Relaxed surfaces of Pt2Cu2Be (I4/mmm)

Miller indices refer to the conventional cell with roughly a = 2.8 Å, c = 16.1 Å. A slab's termination, or an adsorbate's site, needn't be the most stable one. Unless it was free, the lattice is the bulk crystal's, which may come from another functional.

A (001) slab (2 Be, 4 Cu and 4 Pt atoms), relaxed in RPBE:
10
Lattice="2.8099 0 0 0 2.8099 0 0 0 28.9234" pbc="T T F"
Cu 0 0 7.169
Pt 1.405 1.405 8.949
Be 0 0 10.391
Pt 1.405 1.405 11.829
Cu 0 0 13.672
Cu 1.405 1.405 15.252
Pt 0 0 17.095
Be 1.405 1.405 18.532
Pt 0 0 19.974
Cu 1.405 1.405 21.755

A (001) slab with H2O added as an adsorbate (10 Be, 20 Cu, 2 H, 1 O and 20 Pt atoms), relaxed in RPBE with the first 25 atoms held:
53
Lattice="2.8099 5.6197 0 -5.6197 2.8099 0 0 0 28.9234" pbc="T T F"
Cu 0 0 5.919
Cu -2.81 2.81 5.919
Cu 0 2.81 5.919
Cu -2.81 5.62 5.919
Cu 0 5.62 5.919
Pt -1.405 1.405 7.699
Pt -4.215 4.215 7.699
Pt -1.405 4.215 7.699
Pt 1.405 4.215 7.699
Pt -1.405 7.025 7.699
Be 0 0 9.141
Be -2.81 2.81 9.141
Be 0 2.81 9.141
Be -2.81 5.62 9.141
Be 0 5.62 9.141
Pt -1.405 1.405 10.579
Pt -4.215 4.215 10.579
Pt -1.405 4.215 10.579
Pt 1.405 4.215 10.579
Pt -1.405 7.025 10.579
Cu 0 0 12.422
Cu -2.81 2.81 12.422
Cu 0 2.81 12.422
Cu -2.81 5.62 12.422
Cu 0 5.62 12.422
Cu -1.404 1.405 13.997
Cu -4.215 4.215 13.997
Cu -1.405 4.215 13.997
Cu 1.405 4.215 14
Cu -1.405 7.024 13.997
Pt 0 0.001 15.837
Pt -2.809 2.81 15.835
Pt 0 2.809 15.838
Pt -2.809 5.62 15.838
Pt -0.002 5.62 15.837
Be -1.398 1.399 17.282
Be -4.219 4.22 17.283
Be -1.4 4.22 17.284
Be 1.403 4.212 17.282
Be -1.411 7.019 17.281
Pt -2.807 2.806 18.686
Pt 0.01 2.812 18.731
Pt -2.815 5.628 18.729
Pt 0.004 5.609 18.725
Pt 2.799 5.613 18.721
Cu -1.406 1.438 20.493
Cu -4.209 4.162 20.478
Cu -1.445 4.21 20.487
Cu -1.368 7.026 20.485
Cu 1.403 4.252 20.579
O 1.41 3.85 22.917
H 0.685 3.199 22.956
H -3.406 6.112 22.973

A (001) slab with NH3 added as an adsorbate (10 Be, 20 Cu, 3 H, 1 N and 20 Pt atoms), relaxed in RPBE with the first 25 atoms held:
54
Lattice="2.8099 5.6197 0 -5.6197 2.8099 0 0 0 28.9234" pbc="T T F"
Cu 0 0 5.919
Cu -2.81 2.81 5.919
Cu 0 2.81 5.919
Cu -2.81 5.62 5.919
Cu 0 5.62 5.919
Pt -1.405 1.405 7.699
Pt -4.215 4.215 7.699
Pt -1.405 4.215 7.699
Pt 1.405 4.215 7.699
Pt -1.405 7.025 7.699
Be 0 0 9.141
Be -2.81 2.81 9.141
Be 0 2.81 9.141
Be -2.81 5.62 9.141
Be 0 5.62 9.141
Pt -1.405 1.405 10.579
Pt -4.215 4.215 10.579
Pt -1.405 4.215 10.579
Pt 1.405 4.215 10.579
Pt -1.405 7.025 10.579
Cu 0 0 12.422
Cu -2.81 2.81 12.422
Cu 0 2.81 12.422
Cu -2.81 5.62 12.422
Cu 0 5.62 12.422
Cu -1.405 1.406 13.997
Cu -4.215 4.214 13.997
Cu -1.405 4.215 13.997
Cu 1.405 4.215 14
Cu -1.404 7.025 13.997
Pt 0 0.001 15.836
Pt -2.81 2.81 15.837
Pt 0 2.808 15.836
Pt -2.809 5.62 15.837
Pt -0.002 5.62 15.836
Be -1.399 1.394 17.283
Be -4.221 4.224 17.283
Be -1.395 4.221 17.283
Be 1.406 4.215 17.286
Be -1.415 7.019 17.283
Pt -2.81 2.81 18.677
Pt 0.015 2.814 18.731
Pt -2.814 5.634 18.734
Pt 0.006 5.605 18.732
Pt 2.795 5.615 18.734
Cu -1.41 1.463 20.485
Cu -4.209 4.158 20.486
Cu -1.46 4.209 20.487
Cu -1.346 7.03 20.485
Cu 1.391 4.211 20.638
N 1.456 4.235 22.76
H 2.106 4.951 23.09
H -3.85 6.143 23.123
H 0.537 4.435 23.159
